Relaxed structures: Cmce Ga(001) on Fm-3m Rh2P(111)

3 cells of Ga(001) on 4 of Rh2P(111), with [310] along [10-1]; the film is strained by +2.8% and +0.5% in the plane and −0.7% along its normal. The learned potential PET-MAD placed the film on the substrate, for up to three pairs of terminations. DFT then relaxed up to 6 Å on each side of the interface, with the rest of the substrate held and the rest of the film rigid, and the same atoms of each slab alone.

The interface (Ga36P16Rh32), relaxed in r2SCAN+rVV10:
84
Lattice="7.7754 0 0 -3.8877 6.7336 0 0 0 38.4" pbc="T T F"
Rh 0.003 2.241 7.25
Rh 3.891 2.241 7.25
Rh -1.941 5.608 7.25
Rh 1.947 5.608 7.25
P -1.942 3.364 7.973
P 1.946 3.364 7.973
P -3.886 6.731 7.973
P 0.002 6.731 7.973
Rh 1.946 1.121 8.786
Rh 5.834 1.121 8.786
Rh 0.002 4.487 8.786
Rh 3.89 4.487 8.786
Rh 0.001 0 10.351
Rh 3.888 0 10.351
Rh -1.943 3.366 10.351
Rh 1.945 3.366 10.351
P 1.943 1.124 11.142
P 5.831 1.124 11.142
P -0.001 4.49 11.142
P 3.887 4.49 11.142
Rh 0 2.244 11.926
Rh 3.888 2.244 11.926
Rh -1.944 5.611 11.926
Rh 1.944 5.611 11.926
Rh 1.943 1.107 13.528
Rh 5.821 1.12 13.515
Rh 0 4.494 13.508
Rh 3.897 4.503 13.522
P 0.001 2.246 14.29
P 3.897 2.227 14.282
P -1.951 5.623 14.307
P 1.932 5.617 14.298
Rh 7.73 0.027 15.127
Rh -1.922 3.368 15.078
Rh 1.958 3.367 15.053
Rh 0.006 6.703 15.132
Rh 3.945 2.2 16.695
Rh -1.994 5.627 16.711
Rh 0.045 2.364 16.802
Rh 1.869 5.536 16.812
P 2.097 3.293 17.313
P 7.759 0.019 17.435
P 5.818 3.375 17.357
P -0.027 6.71 17.509
Rh 5.885 1.096 18.326
Rh 1.961 1.107 18.403
Rh 3.859 4.468 18.442
Rh -0.657 4.687 18.926
Ga 1.727 5.419 19.512
Ga 0.069 2.265 19.579
Ga 5.288 3.099 19.989
Ga -2.328 6.062 20.129
Ga 2.63 2.908 20.192
Ga 6.006 0.712 20.856
Ga 0.065 4.404 21.416
Ga 4.105 1.949 22.133
Ga 4.046 6.331 22.202
Ga 2.667 4.26 22.527
Ga -0.993 6.532 22.563
Ga -0.775 2.289 22.669
Ga 0.958 5.531 24.117
Ga 1.016 1.037 24.183
Ga 4.887 3.294 24.157
Ga 6.057 0.88 24.857
Ga 2.169 3.125 24.857
Ga -1.719 5.369 24.857
Ga 4.111 2.003 26.365
Ga 0.224 4.248 26.365
Ga -3.664 6.492 26.365
Ga -0.961 2.157 27.026
Ga 2.927 4.401 27.026
Ga -0.961 6.646 27.026
Ga 0.822 0.955 28.689
Ga 4.709 3.2 28.689
Ga 0.822 5.444 28.689
Ga 5.901 0.859 29.174
Ga 2.014 3.103 29.174
Ga -1.874 5.348 29.174
Ga -0.393 1.99 31.166
Ga 4.66 2.018 31.189
Ga 3.494 4.235 31.166
Ga 0.772 4.262 31.189
Ga -3.116 6.507 31.189
Ga -0.393 6.479 31.166

The strained slab of Cmce Ga(001) alone (Ga36), relaxed in r2SCAN+rVV10:
36
Lattice="7.7754 0 0 -3.8877 6.7336 0 0 0 25.6" pbc="T T F"
Ga 5.822 1.362 7.247
Ga 0.561 1.457 7.247
Ga 1.936 3.606 7.247
Ga 4.45 3.701 7.245
Ga -1.952 5.85 7.248
Ga 0.562 5.946 7.245
Ga 4.167 1.823 9.232
Ga 0.28 4.068 9.231
Ga -3.606 6.312 9.233
Ga -0.973 1.98 9.733
Ga 2.915 4.225 9.734
Ga -0.972 6.469 9.735
Ga 0.988 1.057 11.355
Ga 4.877 3.301 11.355
Ga 0.989 5.546 11.355
Ga 6.084 0.869 12.047
Ga 2.196 3.114 12.047
Ga -1.692 5.358 12.047
Ga 4.138 1.992 13.555
Ga 0.251 4.237 13.555
Ga -3.637 6.481 13.555
Ga -0.934 2.146 14.216
Ga 2.954 4.39 14.216
Ga -0.934 6.635 14.216
Ga 0.849 0.944 15.879
Ga 4.736 3.189 15.879
Ga 0.848 5.434 15.879
Ga 5.928 0.848 16.364
Ga 2.041 3.092 16.364
Ga -1.847 5.337 16.364
Ga -0.366 1.979 18.356
Ga 4.686 2.006 18.379
Ga 3.521 4.224 18.356
Ga 0.799 4.251 18.379
Ga -3.089 6.496 18.379
Ga -0.367 6.468 18.356
